Relaxed structures: P63/mmc AuSn(10-11) on C2/m HgCdO2(100)

3 cells of AuSn(10-11) on 4 of HgCdO2(100), with [01-1-1] along [021]; the film is strained by +2.9% and −0.5% in the plane and −1.3% along its normal. The learned potential PET-MAD placed the film on the substrate, for up to three pairs of terminations. DFT then relaxed up to 6 Å on each side of the interface, with the rest of the substrate held and the rest of the film rigid, and the same atoms of each slab alone.

The strained slab of P63/mmc AuSn(10-11) alone (24 Au and 24 Sn atoms), relaxed in r2SCAN+rVV10:
48
Lattice="6.9265 6.4658 0 -6.9265 6.4658 0 0 0 24" pbc="T T F"
Sn -3.187 4.147 6.687
Sn 3.739 6.303 6.688
Sn -3.187 8.458 6.687
Au -1.303 1.994 7.082
Au -1.303 6.304 7.083
Au -1.303 10.615 7.083
Sn 0.36 4.149 7.154
Sn -6.566 6.304 7.154
Sn 0.36 8.46 7.154
Au 2.92 4.147 8.375
Au -4.006 6.302 8.375
Au 2.92 8.457 8.376
Sn -1.487 1.991 9.82
Sn -1.487 6.302 9.82
Sn -1.487 10.612 9.82
Au 0.458 4.146 10.002
Au -6.468 6.302 10.002
Au 0.458 8.457 10.002
Sn 2.394 6.302 10.186
Sn -4.532 8.457 10.186
Sn 2.394 10.612 10.186
Au -1.954 4.147 11.56
Au 4.973 6.302 11.56
Au -1.954 8.457 11.56
Sn 0.655 4.142 12.862
Sn -6.271 6.298 12.862
Sn 0.655 8.453 12.862
Au -4.357 4.145 13.101
Au 2.57 6.3 13.101
Au -4.357 8.455 13.101
Sn -2.468 6.301 13.323
Sn 4.459 8.457 13.323
Sn -2.468 10.612 13.323
Au 0.104 1.985 14.603
Au 0.104 6.296 14.603
Au 0.104 10.606 14.603
Sn -4.067 4.134 15.851
Sn 2.859 6.289 15.851
Sn -4.067 8.444 15.851
Au -2.27 6.289 16.214
Au 4.657 8.444 16.214
Au -2.27 10.599 16.214
Sn -0.535 4.137 16.491
Sn 6.391 6.292 16.491
Sn -0.535 8.448 16.491
Au 1.995 4.132 17.226
Au -4.932 6.287 17.226
Au 1.995 8.443 17.226

The interface (24 Au, 32 Cd, 32 Hg, 64 O and 24 Sn atoms), relaxed in r2SCAN+rVV10:
176
Lattice="6.9265 6.4658 0 -6.9265 6.4658 0 0 0 48" pbc="T T F"
O -1.731 3.6 7.097
O 1.732 3.6 7.097
O -1.731 10.066 7.097
O 1.732 10.066 7.097
Hg -5.194 5.488 7.621
Hg -1.731 5.488 7.621
Hg 1.733 5.488 7.621
Hg 5.196 5.488 7.621
Cd 0 2.368 7.729
Cd -3.464 8.834 7.729
Cd 0 8.834 7.729
Cd 3.463 8.834 7.729
O -5.196 7.388 8.172
O -1.732 7.388 8.172
O 1.731 7.388 8.172
O 5.194 7.388 8.172
O 0.001 2.713 9.973
O -3.463 9.179 9.973
O 0.001 9.179 9.973
O 3.464 9.179 9.973
Cd -5.196 7.796 10.508
Cd -1.733 7.796 10.508
Cd 1.731 7.796 10.508
Cd 5.194 7.796 10.508
Hg -3.463 4.574 10.586
Hg 0 4.574 10.586
Hg 3.463 4.574 10.586
Hg 0 11.04 10.586
O -3.465 6.443 11.179
O -0.002 6.443 11.179
O 3.462 6.443 11.179
O -0.002 12.909 11.179
O -1.732 1.889 12.748
O 1.732 1.889 12.748
O -1.732 8.355 12.748
O 1.732 8.355 12.748
Cd 0 0.526 13.434
Hg -1.732 3.759 13.434
Hg 1.732 3.759 13.434
Cd -3.463 6.991 13.434
Cd 0 6.991 13.434
Cd 3.463 6.992 13.434
Hg -1.732 10.224 13.434
Hg 1.732 10.224 13.434
O -5.195 5.628 14.12
O -1.732 5.628 14.12
O 1.732 5.628 14.12
O 5.195 5.628 14.12
O 0 1.137 15.662
O -3.463 7.603 15.662
O 0 7.603 15.662
O 3.463 7.603 15.662
Hg 0 3.007 16.348
Cd -5.195 6.24 16.348
Cd -1.732 6.24 16.348
Cd 1.732 6.24 16.348
Cd 5.195 6.24 16.348
Hg -3.463 9.473 16.348
Hg 0 9.473 16.348
Hg 3.463 9.473 16.348
O -3.463 4.877 17.034
O 0 4.877 17.034
O 3.463 4.877 17.034
O 0 11.342 17.034
O -5.195 6.851 18.576
O -1.732 6.851 18.576
O 1.732 6.851 18.576
O 5.195 6.851 18.576
Hg -1.732 2.255 19.262
Hg 1.732 2.255 19.262
Cd -3.463 5.488 19.262
Cd 0 5.488 19.262
Cd 3.463 5.488 19.262
Hg -1.732 8.721 19.262
Hg 1.732 8.721 19.262
Cd 0 11.954 19.262
O -1.732 4.125 19.948
O 1.732 4.125 19.948
O -1.732 10.591 19.948
O 1.732 10.591 19.948
O -3.463 6.099 21.49
O 0 6.099 21.49
O 3.463 6.099 21.49
O 0 12.565 21.49
Hg 0 1.503 22.176
Cd -1.732 4.736 22.176
Cd 1.732 4.736 22.176
Hg -3.463 7.969 22.176
Hg 0 7.969 22.176
Hg 3.463 7.969 22.176
Cd -1.732 11.202 22.176
Cd 1.732 11.202 22.176
O -3.463 3.373 22.861
O 0 3.373 22.861
O 3.463 3.373 22.861
O 0 9.839 22.861
O -5.176 5.327 24.409
O -1.718 5.29 24.428
O 1.709 5.297 24.422
O 5.177 5.325 24.423
Cd 0.01 10.421 25.031
Cd -3.453 3.919 25.062
Cd 3.437 3.938 25.068
Cd -0.001 3.952 25.115
Hg -5.202 7.182 25.091
Hg -1.724 7.155 25.064
Hg 1.711 7.157 25.077
Hg 5.211 7.182 25.101
O -1.727 9.037 25.667
O 1.717 9.024 25.716
O -1.695 2.574 25.79
O 1.697 2.572 25.782
O -3.473 4.482 27.28
O 3.415 4.497 27.329
O 0.015 10.919 27.279
O 0.014 4.522 27.482
Cd -1.753 9.611 27.821
Hg -3.473 6.375 27.923
Hg 3.44 6.397 27.9
Cd 1.763 9.598 27.909
Hg 0.013 12.79 27.929
Cd 1.696 3.118 28.006
Cd -1.729 3.168 28.001
Hg 0.032 6.399 28.259
O -3.478 8.291 28.464
O 3.476 8.302 28.518
O -0.016 1.706 28.776
O 0.009 8.393 28.779
Au -2.961 4.922 30.4
Au -2.902 9.35 30.524
Au 4.058 7.252 30.68
Sn -0.235 0.941 30.844
Sn -0.264 9.178 30.801
Sn -0.421 4.98 31.161
Au 1.195 11.514 31.189
Au 1.441 2.981 31.557
Au 1.392 7.045 31.574
Sn -3.844 7.112 31.828
Sn 3.362 5.029 31.897
Sn 2.951 9.388 31.904
Au -1.08 7.234 32.895
Au -1.018 2.844 32.997
Au -0.902 11.479 33.13
Sn -5.331 5.026 34.286
Sn 1.617 2.871 34.392
Sn 1.586 7.174 34.404
Au 3.553 5.039 34.634
Au -3.41 7.117 34.611
Au 3.529 9.4 34.625
Sn -1.43 5.049 34.727
Sn 5.408 7.227 34.821
Sn -1.524 9.283 34.808
Au 1.101 5.021 36.118
Au -5.825 7.176 36.118
Au 1.101 9.332 36.118
Sn 3.685 5.016 37.472
Sn -3.241 7.171 37.472
Sn 3.685 9.326 37.472
Au -1.323 5.016 37.682
Au 5.604 7.171 37.682
Au -1.323 9.326 37.682
Sn 0.571 2.864 37.872
Sn 0.571 7.174 37.872
Sn 0.571 11.485 37.872
Au -3.815 5.014 39.247
Au 3.111 7.17 39.247
Au -3.815 9.325 39.247
Sn -1.265 5.002 40.541
Sn 5.661 7.158 40.541
Sn -1.265 9.313 40.541
Au 0.393 2.85 40.65
Au 0.393 7.16 40.65
Au 0.393 11.471 40.65
Sn 2.281 5.014 40.921
Sn -4.645 7.17 40.921
Sn 2.281 9.325 40.921

The strained slab of P63/mmc AuSn(10-11) alone (24 Au and 24 Sn atoms), relaxed in r2SCAN+rVV10:
48
Lattice="6.9265 6.4658 0 -6.9265 6.4658 0 0 0 24" pbc="T T F"
Au -2.89 5.03 6.844
Au 4.036 7.185 6.844
Au -2.89 9.341 6.844
Sn -0.31 0.719 7.332
Sn -0.31 5.029 7.332
Sn -0.31 9.34 7.332
Au 1.368 2.874 7.812
Au 1.367 7.184 7.812
Au 1.368 11.495 7.812
Sn 3.144 5.03 8.147
Sn -3.782 7.185 8.146
Sn 3.144 9.341 8.147
Au -1.028 2.877 9.284
Au -1.028 7.187 9.284
Au -1.028 11.497 9.284
Sn 1.56 2.878 10.673
Sn -5.366 5.034 10.673
Sn 1.56 7.189 10.673
Au 3.509 5.032 10.902
Au -3.418 7.188 10.902
Au 3.508 9.343 10.902
Sn -1.496 5.032 11.076
Sn 5.431 7.187 11.075
Sn -1.496 9.343 11.075
Au 1.09 5.035 12.412
Au -5.836 7.19 12.412
Au 1.09 9.345 12.412
Sn 3.674 5.029 13.766
Sn -3.252 7.185 13.766
Sn 3.674 9.34 13.766
Au -1.334 5.03 13.976
Au 5.593 7.185 13.976
Au -1.334 9.34 13.976
Sn 0.56 2.878 14.166
Sn 0.56 7.188 14.166
Sn 0.56 11.499 14.166
Au -3.826 5.028 15.541
Au 3.1 7.183 15.541
Au -3.826 9.339 15.541
Sn -1.276 5.016 16.835
Sn 5.65 7.172 16.835
Sn -1.276 9.327 16.835
Au 0.382 2.864 16.944
Au 0.382 7.174 16.944
Au 0.382 11.485 16.944
Sn 2.27 5.028 17.215
Sn -4.656 7.184 17.215
Sn 2.27 9.339 17.215
